Relaxed structures: Im-3m W(110) on P63mc AlN(11-20)

11 cells of W(110) on 3 of AlN(11-20), with [1-13] along [1-100]; the film is strained by +2.5% and +0.7% in the plane and −1.1% along its normal. The learned potential PET-MAD placed the film on the substrate, for up to three pairs of terminations. DFT then relaxed up to 6 Å on each side of the interface, with the rest of the substrate held and the rest of the film rigid, and the same atoms of each slab alone.

The strained slab of Im-3m W(110) alone (W66), relaxed in r2SCAN+rVV10:
66
Lattice="0 5.3721 0 -14.9154 0 0 0 0 24" pbc="T T F"
W -10.066 0.389 6.551
W -12.779 0.878 6.551
W -0.575 1.366 6.551
W -3.287 1.854 6.551
W -5.998 2.343 6.551
W -8.711 2.831 6.551
W -11.423 3.319 6.551
W -14.134 3.808 6.551
W -1.931 4.296 6.551
W -4.643 4.784 6.551
W -7.355 5.272 6.551
W -2.61 0.39 8.676
W -5.322 0.878 8.676
W -8.034 1.366 8.677
W -10.746 1.855 8.677
W -13.458 2.343 8.676
W -1.254 2.832 8.676
W -3.966 3.32 8.676
W -6.678 3.808 8.676
W -9.39 4.296 8.677
W -12.102 4.785 8.676
W -14.813 5.273 8.676
W -10.068 0.39 10.897
W -12.78 0.878 10.897
W -0.576 1.367 10.897
W -3.288 1.855 10.897
W -6 2.343 10.897
W -8.712 2.832 10.897
W -11.424 3.32 10.897
W -14.136 3.808 10.897
W -1.932 4.297 10.897
W -4.644 4.785 10.897
W -7.356 5.273 10.897
W -2.61 0.39 13.106
W -5.322 0.878 13.106
W -8.034 1.367 13.106
W -10.746 1.855 13.106
W -13.458 2.344 13.106
W -1.254 2.832 13.106
W -3.966 3.32 13.106
W -6.678 3.809 13.106
W -9.39 4.297 13.106
W -12.102 4.785 13.106
W -14.813 5.274 13.106
W -10.066 0.388 15.312
W -12.778 0.877 15.312
W -0.575 1.365 15.312
W -3.286 1.854 15.312
W -5.998 2.342 15.312
W -8.71 2.83 15.312
W -11.422 3.319 15.312
W -14.134 3.807 15.312
W -1.931 4.295 15.312
W -4.642 4.784 15.312
W -7.354 5.272 15.312
W -2.611 0.386 17.433
W -5.323 0.875 17.433
W -8.034 1.363 17.433
W -10.746 1.851 17.433
W -13.458 2.34 17.433
W -1.255 2.828 17.433
W -3.966 3.317 17.433
W -6.678 3.805 17.433
W -9.39 4.293 17.433
W -12.102 4.782 17.433
W -14.814 5.27 17.433
